Relaxed surfaces of Si3P4 (I-42m)

Miller indices refer to the conventional cell with roughly a = 5.1 Å, c = 10.2 Å. A slab's termination, or an adsorbate's site, needn't be the most stable one. Unless it was free, the lattice is the bulk crystal's, which may come from another functional.

A (110) slab (32 P and 24 Si atoms), relaxed in r2SCAN:
56
Lattice="7.2239 0 0 0 10.2256 0 0 0 28.1678" pbc="T T F"
P 5.477 6.163 7.047
P 3.583 0.863 7.418
P 0.109 3.193 7.71
Si 0.141 5.486 7.836
P 7.185 9.148 8.447
P 3.62 3.951 8.451
Si 2.083 2.279 8.63
Si 5.196 2.318 8.573
Si 1.682 7.642 8.569
Si 5.347 7.801 8.564
P 3.478 9.157 8.691
Si 0.001 0.006 10.448
Si 3.638 5.184 10.371
P 5.502 6.455 10.407
P 5.308 1.198 10.527
P 1.732 6.392 10.453
P 1.927 1.162 10.573
P 0.001 4.032 12.118
P 3.612 9.09 12.184
Si 1.796 2.638 12.263
Si 5.433 2.635 12.263
P 3.619 4.002 12.301
Si 1.818 7.71 12.3
Si 5.396 7.7 12.305
P 7.216 9.055 12.366
Si 3.614 0.074 14.089
P 5.54 1.244 14.052
P 1.692 1.257 14.061
Si 7.222 5.187 14.079
P 1.92 6.37 14.107
P 5.295 6.357 14.116
P 3.62 3.942 15.802
Si 1.794 2.598 15.868
Si 5.439 2.587 15.863
Si 5.403 7.748 15.905
Si 1.816 7.75 15.905
P 7.217 9.115 15.867
P 0 3.978 15.984
P 3.611 9.145 16.049
P 1.685 6.274 17.595
P 5.528 6.311 17.641
P 1.879 1.28 17.715
Si 3.611 5.119 17.72
Si 7.197 0.071 17.797
P 5.334 1.342 17.76
P 0.134 4.044 19.477
Si 1.529 7.392 19.538
Si 1.93 2.529 19.599
Si 5.489 2.688 19.604
Si 5.64 7.431 19.594
P 3.651 4.035 19.72
P 7.216 9.064 19.717
Si 3.471 0.373 20.332
P 3.503 8.306 20.458
P 0.029 5.976 20.75
P 5.359 1.05 21.121

A (211) slab (40 P and 30 Si atoms), relaxed in r2SCAN with the first 28 atoms held:
70
Lattice="9.5589 0 0 -0.0101 12.5199 0 0 0 24.8672" pbc="T T F"
Si 2.045 5.216 10.427
Si 2.04 11.476 10.427
P 2.637 1.12 10.79
P 2.632 7.38 10.79
Si 8.194 -0.001 10.985
Si 8.189 6.259 10.985
P 9.012 2.074 11.319
P 9.007 8.334 11.319
Si 4.779 1.042 11.542
Si 4.774 7.302 11.542
P 5.453 3.206 11.695
P 5.448 9.466 11.695
P 2.011 4.029 12.364
P 2.006 10.289 12.364
Si 7.509 3.128 12.657
Si 7.504 9.388 12.657
P 8.097 5.292 13.02
P 8.092 11.552 13.02
Si 4.094 4.171 13.214
Si 4.089 10.431 13.214
P 4.912 6.246 13.548
P 4.907 12.506 13.548
Si 0.68 5.215 13.771
Si 0.675 11.475 13.771
P 1.358 1.119 13.924
P 1.353 7.379 13.924
P 7.475 1.941 14.593
P 7.47 8.201 14.593
P 4.326 7.241 7.248
Si 4.469 4.943 7.297
P 4.413 0.642 7.364
P 0.771 1.895 7.7
P 8.853 6.494 7.674
P 7.262 3.286 7.785
P 0.543 8.351 7.799
P 6.907 9.682 8.015
Si 6.135 1.623 8.319
Si 6.373 7.518 8.34
Si 5.117 11.2 8.603
Si 2.744 1.895 8.682
Si 2.751 8.145 8.704
P 3.033 10.399 8.67
P 3.363 4.091 8.982
Si 9.021 2.891 9.137
Si 8.824 9.473 9.364
P 9.545 11.6 9.419
P 9.461 5.217 9.485
P 6.195 0.133 10.019
P 6.127 6.165 10.11
Si 3.43 0.966 14.935
Si 3.38 7.257 14.925
P 4.003 3.143 15.301
P 3.978 9.419 15.281
Si 9.477 2.04 15.498
Si 9.526 8.346 15.483
P 0.745 4.169 15.807
P 0.562 10.518 15.809
Si 6.165 2.955 16.072
Si 6.06 8.954 16.154
Si 8.134 11.563 16.33
Si 8.768 5.584 16.639
P 3.636 12.204 16.688
Si 5.828 12.188 16.706
P 3.43 6.144 16.839
Si 5.471 6.713 16.797
P 6.759 4.923 17.15
P 8.845 0.955 17.456
P 9.242 7.474 17.493
P 6.672 1.5 17.782
P 6.776 10.372 17.793
